Relaxed surfaces of AuHf2P3O12 (C2)

Miller indices refer to the conventional cell with roughly a = 15.3 Å, b = 8.9 Å, c = 9.1 Å, beta = 124.4°. A slab's termination, or an adsorbate's site, needn't be the most stable one. Unless it was free, the lattice is the bulk crystal's, which may come from another functional.

A (100) slab (4 Au, 8 Hf, 48 O and 12 P atoms), relaxed in r2SCAN:
72
Lattice="8.9018 0 0 0 9.1646 0 0 0 27.479" pbc="T T F"
O 0.668 1.333 7.407
O 3.851 6.298 7.636
O 3.454 3.955 8.437
Au 4.6 8.026 8.361
P 1.288 0.863 8.639
O 1.608 5.653 8.642
P 3.135 5.455 8.682
O 2.841 1.144 8.757
O 1.107 8.486 8.91
Hf 4.303 2.377 9.3
O 5.485 0.491 9.415
Hf 0.16 6.818 9.444
O 6.092 3.338 9.549
O 7.805 5.19 9.489
O 7.306 7.93 9.745
O 0.739 1.543 9.953
O 3.6 5.797 10.113
P 6.969 4.284 10.393
P 6.398 8.902 10.462
O 3.749 2.715 11.124
O 7.171 0.749 11.289
O 7.889 3.461 11.303
O 6.059 5.156 11.279
O 0.678 6.825 11.308
O 5.432 8.141 11.449
Hf 0.024 1.758 11.741
Hf 4.444 6.219 11.899
O 2.848 7.478 12.331
O 0.928 9.123 12.318
O 1.645 2.85 12.446
P 1.336 7.66 12.446
P 3.129 3.145 12.482
Au 4.573 0.484 12.714
O 3.423 4.611 12.719
O 3.828 2.283 13.584
O 5.286 6.426 13.731
O 0.835 7.055 13.748
O 8.279 2.033 13.895
Au 0.122 3.832 14.765
O 7.873 8.87 14.76
P 7.58 1.171 14.997
O 6.096 1.466 15.033
P 5.787 5.82 15.033
O 7.299 6.003 15.148
O 5.379 4.357 15.161
Hf 8.895 7.262 15.58
Hf 4.475 2.558 15.738
O 0.981 5.34 16.03
O 3.438 0.855 16.176
O 2.72 3.567 16.19
O 5.129 6.656 16.171
O 1.608 8.325 16.2
O 8.2 1.601 16.355
P 1.947 4.578 17.017
P 2.518 0.032 17.086
O 8.051 7.684 17.366
O 5.19 2.773 17.526
O 2.856 5.551 17.734
O 1.641 0.978 17.93
Hf 4.611 6.663 18.035
O 3.354 8.291 17.991
O 1.034 3.825 18.064
Hf 8.754 1.939 18.179
O 5.558 4.995 18.569
O 7.292 3.172 18.722
P 5.739 3.453 18.84
O 6.059 7.827 18.837
P 7.586 8.026 18.797
O 7.905 0.361 19.042
Au 0.149 5.455 19.118
O 8.302 7.183 19.843
O 5.119 2.983 20.072

A (11-1) slab (4 Au, 8 Hf, 48 O and 12 P atoms), relaxed in r2SCAN with the first 29 atoms held:
72
Lattice="8.8914 0 0 0.0135 9.1616 0 0 0 27.5269" pbc="T T F"
O 7.248 1.182 11.404
O 5.528 8.523 11.515
O 7.849 4.124 11.632
Hf 4.35 6.874 11.864
Hf 0.033 2.242 11.969
O 1.002 0.546 12.383
O 1.67 3.371 12.395
P 3.181 3.615 12.386
O 3.434 5.128 12.359
P 1.249 8.194 12.401
O 2.757 7.948 12.476
Au 7.809 5.29 13.38
O 3.809 3.003 13.641
O 0.576 7.606 13.644
O 8.227 2.381 13.883
O 5.084 7.07 13.913
Au 5.421 9.128 14.309
O 6.075 1.818 15.042
O 7.262 6.492 15.042
O 5.388 4.85 15.088
P 5.704 6.326 15.149
P 7.649 1.786 15.156
O 8.094 0.343 15.333
Hf 4.383 3.103 15.589
Hf 0.112 7.664 15.648
O 3.425 1.359 16.046
O 2.779 4.182 16.084
O 0.989 5.896 16.062
O 1.885 8.571 16.076
O 3.837 6.71 7.489
O 0.624 2.214 7.565
Au 0.971 4.201 7.924
O 1.6 6.097 8.614
P 1.274 1.484 8.739
O 2.813 1.706 8.75
P 3.251 6.091 8.671
O 0.993 9.116 8.658
O 3.636 4.577 8.88
Hf 0.091 7.425 9.327
Hf 4.411 2.786 9.372
O 5.475 1.055 9.64
O 7.864 5.712 9.647
O 6.271 3.749 9.682
O 7.297 8.481 9.71
O 3.534 6.789 10.034
O 0.709 2.008 10.073
P 6.953 4.829 10.508
P 6.377 0.234 10.568
O 3.838 2.892 11.205
O 0.681 7.496 11.16
O 5.939 5.69 11.252
O 8.036 2.704 16.315
O 5.196 6.996 16.413
P 2.509 0.5 16.932
P 1.912 5.083 16.987
O 5.257 3.429 17.4
O 8.204 7.846 17.471
O 1.47 1.359 17.642
O 2.83 6.031 17.788
O 1.09 4.194 17.93
O 3.41 8.924 18.034
Hf 8.721 2.56 18.135
Hf 4.561 7.068 18.258
O 7.771 0.878 18.6
P 5.701 3.872 18.808
O 6.121 8.158 18.782
P 7.683 8.472 18.808
O 7.233 3.699 18.9
O 5.364 5.381 18.963
Au 4.222 1.349 19.151
O 4.979 3.075 19.89
O 8.361 8.007 20.015
